Relaxed structures: R-3m KNdTe2(0001) on P2/c ScNbO4(010)

4 cells of KNdTe2(0001) on 3 of ScNbO4(010), with [11-20] along [100]; the film is strained by +4.9% and −4.2% in the plane and −0.1% along its normal. The learned potential PET-MAD placed the film on the substrate, for up to three pairs of terminations. DFT then relaxed up to 6 Å on each side of the interface, with the rest of the substrate held and the rest of the film rigid, and the same atoms of each slab alone.

The interface (12 K, 24 Nb, 12 Nd, 96 O, 24 Sc and 24 Te atoms), relaxed in r2SCAN+rVV10:
192
Lattice="4.8177 0 0 0.305 15.2636 0 0 0 61.44" pbc="T T F"
O 3.614 2.811 6.915
O 1.344 4.837 6.914
O 3.716 7.899 6.915
O 1.446 9.924 6.914
O 3.817 12.987 6.915
O 1.547 15.012 6.914
Sc 4.837 1.281 7.567
Sc 4.939 6.369 7.567
Sc 5.041 11.457 7.567
Nb 2.477 3.823 7.975
Nb 2.579 8.911 7.975
Nb 2.681 13.999 7.975
O 3.496 0.254 8.55
O 3.597 5.342 8.55
O 3.699 10.43 8.55
O 1.362 2.305 8.554
O 1.464 7.393 8.554
O 1.565 12.48 8.554
O 3.542 2.808 9.687
O 1.423 4.832 9.687
O 3.644 7.896 9.687
O 1.524 9.92 9.687
O 3.745 12.984 9.687
O 1.626 15.008 9.687
Nb 2.436 1.275 10.194
Nb 2.538 6.363 10.194
Nb 2.639 11.451 10.194
Sc 0.078 3.816 10.882
Sc 0.18 8.904 10.882
Sc 0.281 13.991 10.882
O 3.683 0.456 11.323
O 1.183 2.088 11.323
O 3.785 5.544 11.323
O 1.284 7.176 11.323
O 3.887 10.631 11.323
O 1.386 12.264 11.323
O 3.739 3.017 12.576
O 1.231 4.614 12.576
O 3.841 8.105 12.576
O 1.333 9.702 12.576
O 3.942 13.193 12.576
O 1.435 14.79 12.576
Sc 0.025 1.272 12.97
Sc 0.127 6.36 12.97
Sc 0.229 11.448 12.97
Nb 2.485 3.816 13.726
Nb 2.587 8.904 13.726
Nb 2.688 13.992 13.726
O 3.47 0.313 14.174
O 1.399 2.231 14.174
O 3.571 5.401 14.174
O 1.5 7.319 14.174
O 3.673 10.489 14.174
O 1.602 12.407 14.174
O 3.521 2.857 15.365
O 1.45 4.775 15.365
O 3.622 7.944 15.365
O 1.551 9.863 15.365
O 3.724 13.032 15.365
O 1.653 14.951 15.365
Nb 2.434 1.272 15.812
Nb 2.536 6.36 15.812
Nb 2.638 11.448 15.812
Sc 0.076 3.816 16.568
Sc 0.178 8.904 16.568
Sc 0.28 13.992 16.568
O 3.688 0.473 16.963
O 1.181 2.071 16.963
O 3.79 5.561 16.963
O 1.282 7.158 16.963
O 3.891 10.649 16.963
O 1.384 12.246 16.963
O 3.739 3.017 18.248
O 1.231 4.614 18.248
O 3.841 8.105 18.248
O 1.333 9.702 18.248
O 3.942 13.193 18.248
O 1.435 14.79 18.248
Sc 0.025 1.272 18.643
Sc 0.127 6.36 18.643
Sc 0.229 11.448 18.643
Nb 2.485 3.816 19.399
Nb 2.587 8.904 19.399
Nb 2.688 13.992 19.399
O 3.47 0.313 19.846
O 1.399 2.231 19.846
O 3.571 5.401 19.846
O 1.5 7.319 19.846
O 3.673 10.489 19.846
O 1.602 12.407 19.846
O 3.521 2.857 21.037
O 1.45 4.775 21.037
O 3.622 7.944 21.037
O 1.551 9.863 21.037
O 3.724 13.032 21.037
O 1.653 14.951 21.037
Nb 2.434 1.272 21.485
Nb 2.536 6.36 21.485
Nb 2.638 11.448 21.485
Sc 0.076 3.816 22.241
Sc 0.178 8.904 22.241
Sc 0.28 13.992 22.241
O 3.688 0.473 22.635
O 1.181 2.071 22.635
O 3.79 5.561 22.635
O 1.282 7.158 22.635
O 3.891 10.649 22.635
O 1.384 12.246 22.635
O 3.726 2.998 23.876
O 1.25 4.64 23.877
O 3.863 8.101 23.927
O 1.342 9.708 23.92
O 3.927 13.184 23.914
O 1.41 14.8 23.916
Sc 4.818 1.276 24.329
Sc 0.158 6.362 24.33
Sc 5.041 11.446 24.316
Nb 2.49 3.823 25.021
Nb 2.675 13.995 25.042
Nb 2.597 8.904 25.053
O 3.411 0.305 25.508
O 1.296 2.339 25.541
O 1.571 7.319 25.514
O 3.664 10.489 25.522
O 1.578 12.426 25.522
O 3.691 5.3 25.552
O 3.507 2.761 26.617
O 1.48 4.874 26.627
O 3.725 7.913 26.734
O 1.5 9.872 26.724
O 3.737 13.03 26.714
O 1.55 15.008 26.704
Nb 2.378 1.277 27.236
Nb 2.615 11.454 27.19
Nb 2.595 6.371 27.25
Sc 0.076 3.825 27.485
Sc 0.194 8.909 27.841
Sc 5.065 14.01 27.782
O 3.532 0.318 28.299
O 1.297 2.369 28.295
O 3.683 5.277 28.307
O 1.439 7.326 28.313
O 3.747 10.501 28.319
O 1.482 12.411 28.317
K 2.475 3.784 30.52
K 2.627 11.422 30.659
Te 0.059 2.578 32.497
Te 2.549 6.474 32.487
Te 0.22 10.156 32.488
Te 2.703 14.124 32.475
Nd 0.129 5.246 34.206
Nd 0.281 12.877 34.214
Nd 2.459 1.414 34.274
Nd 2.611 9.005 34.288
Te 0.04 0.207 36.013
Te 2.525 4.023 36.013
Te 0.192 7.839 36.013
Te 2.677 11.655 36.013
K 0.082 2.711 38.296
K 2.567 6.527 38.296
K 0.234 10.343 38.296
K 2.719 14.159 38.296
Te 2.457 1.398 40.581
Te 0.124 5.214 40.581
Te 2.609 9.03 40.581
Te 0.276 12.845 40.581
Nd 0.032 0.168 42.35
Nd 2.517 3.984 42.35
Nd 0.184 7.8 42.35
Nd 2.669 11.616 42.35
Te 0.09 2.751 44.123
Te 2.575 6.567 44.123
Te 0.243 10.383 44.123
Te 2.728 14.199 44.123
K 2.465 1.439 46.406
K 0.132 5.255 46.406
K 2.617 9.071 46.406
K 0.285 12.887 46.406
Te 0.022 0.126 48.691
Te 2.507 3.942 48.691
Te 0.175 7.758 48.691
Te 2.66 11.573 48.691
Nd 0.091 2.718 50.511
Nd 2.575 6.568 50.488
Nd 0.243 10.35 50.511
Nd 2.727 14.2 50.488
Te 2.494 1.489 52.313
Te 0.154 5.377 52.325
Te 2.646 9.121 52.313
Te 0.306 13.008 52.325
K 2.561 4.159 54.251
K 2.713 11.791 54.251

The strained slab of R-3m KNdTe2(0001) alone (12 K, 12 Nd and 24 Te atoms), relaxed in r2SCAN+rVV10:
48
Lattice="4.8177 0 0 0.305 15.2636 0 0 0 38.4" pbc="T T F"
K 2.465 3.801 7.437
K 2.617 11.433 7.437
Te 0.053 2.584 9.339
Te 2.537 6.489 9.329
Te 0.206 10.216 9.339
Te 2.69 14.121 9.329
Nd 2.448 1.405 11.134
Nd 0.117 5.261 11.072
Nd 2.601 9.037 11.134
Nd 0.27 12.893 11.072
Te 0.028 0.222 12.863
Te 2.513 4.038 12.863
Te 0.181 7.854 12.863
Te 2.666 11.67 12.863
K 0.07 2.726 15.147
K 2.555 6.542 15.147
K 0.223 10.357 15.147
K 2.708 14.173 15.147
Te 2.445 1.413 17.432
Te 0.113 5.228 17.432
Te 2.598 9.044 17.432
Te 0.265 12.86 17.432
Nd 0.02 0.183 19.2
Nd 2.506 3.999 19.2
Nd 0.173 7.814 19.2
Nd 2.658 11.63 19.2
Te 0.079 2.766 20.973
Te 2.564 6.582 20.973
Te 0.232 10.398 20.973
Te 2.717 14.214 20.973
K 2.453 1.454 23.256
K 0.121 5.27 23.256
K 2.606 9.085 23.256
K 0.273 12.901 23.256
Te 0.011 0.14 25.541
Te 2.496 3.956 25.541
Te 0.163 7.772 25.541
Te 2.648 11.588 25.541
Nd 2.563 6.582 27.338
Nd 2.716 14.214 27.338
Nd 0.079 2.733 27.362
Nd 0.232 10.364 27.362
Te 2.482 1.504 29.163
Te 0.143 5.391 29.175
Te 2.635 9.136 29.163
Te 0.295 13.023 29.175
K 2.549 4.174 31.101
K 2.702 11.805 31.101
